Relaxed structures from a DFT study of an O vacancy near the interface of amorphous Al2O3 on amorphous InGaZn4O7

They can include metastable forms and reference structures, such as a clean host or a free molecule. Learned potentials proposed many of the starting structures, and made any amorphous part.

A reaction's end (Al52Ga11H2In11O154Zn44), relaxed in HSE06:
274
Lattice="11 0 0 0 11 0 0 0 25.5228" pbc="T T T"
Zn 3.571 4.383 0.048
Zn 0.572 1.349 0.164
O 5.527 3.897 0.157
O 8.556 7.748 0.159
Al 10.674 4.592 0.341
Zn 5.081 8.609 0.348
Zn 2.214 6.954 0.382
Zn 10.503 7.893 0.42
Ga 6.632 0.474 0.498
O 6.997 9.707 0.56
In 7.553 5.808 0.655
O 3.198 8.827 0.768
Zn 8.617 2.259 1.394
O 2.985 5.591 1.438
O 5.985 7.188 1.403
O 4.045 1.79 1.64
O 10.427 1.533 1.791
O 7.786 3.934 2.049
O 6.887 1.322 2.104
O 10.839 4.491 2.127
O 0.891 7.549 2.132
In 7.736 8.43 2.099
In 5.745 3.166 2.241
Zn 4.468 6.481 2.385
O 8.578 6.544 2.518
Zn 1.393 5.638 2.629
Zn 2.398 8.848 2.608
Zn 10.705 10.872 2.733
O 9.547 9.323 2.929
Ga 3.064 0.931 2.969
O 1.683 10.634 3.003
Zn 0.321 2.789 3.118
O 4.882 4.827 3.294
O 2.172 2.459 3.544
In 8.926 4.81 3.618
Zn 10.529 7.704 3.567
O 3.801 7.87 3.643
O 6.965 9.574 3.623
O 4.379 0.022 3.857
Zn 6.298 0.627 3.862
O 5.585 2.532 4.354
Zn 5.309 8.906 4.443
O 1.972 5.368 4.529
In 3.523 3.688 4.626
Ga 8.65 10.01 4.57
O 10.296 0.146 4.744
O 10.248 3.4 4.71
Zn 5.759 5.687 4.828
O 0.932 8.348 4.921
O 9.928 6.314 4.98
Zn 1.073 10.315 5.03
Zn 2.627 7.259 5.112
O 7.7 0.427 5.34
O 7.594 4.988 5.284
O 6.357 7.346 5.541
Zn 4.227 0.426 5.76
In 0.327 4.898 5.75
O 8.927 8.637 5.767
Zn 9.478 1.552 5.913
Ga 8.128 6.861 5.896
H 2.871 2.547 6.055
O 4.646 4.657 6.078
O 2.383 0.021 6.222
In 6.468 3.207 6.192
O 5.136 9.721 6.187
In 10.722 8.009 6.646
O 3.255 7.693 6.879
Zn 6.663 10.794 6.901
O 5.41 1.426 7.02
Zn 1.7 1.646 6.975
H 1.351 3.846 7.038
O 8.238 2.434 7.156
Zn 5.325 8.116 7.231
O 0.511 6.201 7.435
O 10.849 1.549 7.541
Zn 2.727 9.526 7.506
O 8.72 6.928 7.725
O 0.736 9.349 7.745
Zn 4.673 5.105 7.96
O 6.256 4.029 8.186
Zn 2.288 6.801 8.267
Zn 9.723 2.862 8.542
O 5.594 6.744 8.547
O 6.779 9.662 8.464
Zn 4.263 1.192 8.572
Ga 1.883 3.842 8.625
Zn 0.069 10.902 8.639
O 2.563 2.151 8.85
Zn 7.013 2.364 8.806
Zn 7.298 5.642 8.824
O 3.837 10.316 8.932
Zn 10.224 5.744 8.991
O 3.086 5.11 9.097
In 8.348 8.542 9.15
O 8.775 4.486 9.341
O 0.347 4.009 9.544
O 9.516 10.176 9.693
O 5.692 1.419 9.941
O 2.425 7.7 9.919
O 8.585 2.062 10.081
Zn 5.716 10.255 10.099
O 1.191 0.008 10.265
O 10.467 7.137 10.302
O 7.548 7.122 10.418
Zn 5.535 7.294 10.403
In 2.859 9.624 10.697
Ga 8.576 0.395 10.839
In 2.155 1.708 10.997
Ga 8.425 3.698 11.107
Ga 1.107 7.274 11.091
Zn 3.47 5.128 11.242
O 4.778 8.863 11.252
Ga 5.403 2.485 11.399
O 6.607 3.902 11.372
Zn 10.796 9.992 11.382
O 7.184 10.418 11.388
O 3.696 3.196 11.461
Zn 0.394 4.419 11.491
Zn 8.979 6.977 11.746
O 3.491 0.328 11.828
O 9.575 4.955 11.872
O 4.949 6.156 11.952
O 1.204 8.84 12.044
O 1.714 5.783 12.088
O 9.808 0.437 12.183
O 0.745 2.658 12.199
O 9.409 8.67 12.663
Zn 6.468 5.308 12.794
O 8.464 2.639 12.898
Zn 4.734 7.867 12.986
Zn 7.75 9.601 13.039
O 5.623 1.655 13.143
Ga 10.19 1.98 13.143
Al 4.12 0.546 13.429
O 7.986 6.259 13.633
Zn 0.028 8.603 13.698
Zn 9.647 5.309 13.829
O 3.013 7.551 13.897
Ga 7.12 2.431 14.124
Zn 4.316 3.258 14.116
Al 2.016 6.085 14.054
O 6.338 8.348 14.115
Zn 1.567 2.7 14.172
O 2.736 4.44 14.25
O 3.186 1.671 14.296
O 0.23 6.694 14.251
O 10.542 3.768 14.406
O 6.188 4.076 14.356
O 4.227 10.004 14.353
O 0.174 1.277 14.468
O 7.212 10.656 14.623
O 1.242 9.652 14.85
Al 7.554 7.335 14.993
Al 2.857 8.938 14.96
Al 5.791 9.777 15.266
Al 0.366 0.014 15.582
O 7.799 1.899 15.781
O 9.026 7.837 15.864
Al 8.126 0.191 15.996
O 4.342 5.693 16.025
O 1.826 6.016 16.005
O 9.713 10.43 15.975
Al 10.764 3.791 16.123
Al 5.895 4.786 16.072
Al 0.195 6.722 16.07
O 4.591 3.249 16.18
Al 2.962 4.443 16.163
O 6.798 6.387 16.242
O 1.495 3.266 16.276
O 5.33 0.171 16.57
O 10.107 5.436 16.604
O 3.177 8.424 16.603
O 6.359 8.908 16.707
O 7.398 4.17 16.986
Al 9.726 8.971 16.979
O 0.907 0.546 17.085
Al 4.841 1.787 17.131
O 0.329 8.202 17.077
O 9.849 2.893 17.255
Al 3.5 6.497 17.415
Al 1.618 2.007 17.547
Al 7.963 2.551 17.533
Al 8.551 5.375 17.553
O 7.735 0.012 17.737
Al 6.412 7.462 17.8
Al 1.919 8.659 17.844
O 3.064 4.733 17.945
O 3.284 1.537 17.955
Al 6.08 10.25 17.986
O 6.171 2.347 18.218
O 5.012 6.568 18.445
O 7.771 6.6 18.575
O 2.408 7.198 18.632
O 9.483 9.436 18.677
O 1.091 2.947 18.939
O 2.219 10.038 18.854
O 8.791 1.902 19.09
Al 10.195 3.08 19.11
O 9.164 4.58 19.106
O 5.979 8.824 19.081
Al 8.939 0.142 19.241
O 5.089 0.14 19.331
Al 3.329 0.344 19.264
Al 2.507 4.189 19.498
Al 5.735 3.097 19.732
O 3.938 3.104 20.112
O 6.445 4.691 20.061
O 1.132 5.295 20.079
Al 5.184 5.929 20.08
Al 10.004 8.509 20.068
Al 8.175 5.63 20.155
O 0.729 8.415 20.156
O 10.673 0.254 20.269
Al 2.024 6.959 20.339
Al 1.177 10.149 20.43
O 9.329 7.002 20.465
O 3.566 5.572 20.64
Al 5.037 8.636 20.565
O 7.758 10.804 20.555
O 2.442 0.423 20.801
Al 6.109 0.341 20.872
O 10.526 3.029 20.948
O 3.312 8.322 20.979
O 5.896 2.065 21.155
O 5.854 7.154 21.186
Al 0.567 4.359 21.427
O 9.524 9.187 21.649
Al 10.742 1.428 21.673
O 5.287 9.981 21.65
Al 4.247 2.625 21.851
O 2.184 3.759 22.046
O 8.376 5.548 22.021
O 1.835 6.635 22.141
Al 9.031 7.295 22.188
Al 8.41 10.483 22.223
O 0.94 10.081 22.371
O 9.232 1.125 22.524
Al 3.281 5.329 22.509
Al 2.34 0.319 22.591
Al 2.981 8.054 22.749
O 3.947 1.147 22.785
O 4.708 4.073 22.819
O 1.058 1.622 22.943
O 6.835 0.313 22.965
O 10.786 4.812 22.965
O 7.634 7.933 22.997
Al 5.978 7.209 23.072
O 4.215 6.814 23.157
Al 8.952 4.584 23.339
O 10.438 7.49 23.27
O 7.554 3.377 23.39
Al 10.613 9.304 23.373
Al 5.067 10.541 23.372
Al 7.885 1.654 23.533
O 3.255 9.831 23.476
Al 0.821 6.353 23.654
Al 1.64 3.278 23.774
O 8.963 9.942 23.892
Al 6.043 4.215 23.99
O 2.277 5.089 24.089
O 5.752 8.853 24.072
O 6.543 5.874 24.196
O 1.943 7.853 24.222
Al 7.699 8.879 24.544
O 3.005 2.736 24.768
O 5.057 0.382 25.046
Al 2.119 9.554 24.996
O 0.391 3.178 25.103
O 9.069 4.741 25.117
O 0.297 9.518 25.089
O 7.987 1.459 25.252
O 0.337 6.154 25.42
O 2.18 0.31 25.473
Al 3.636 1.328 25.51
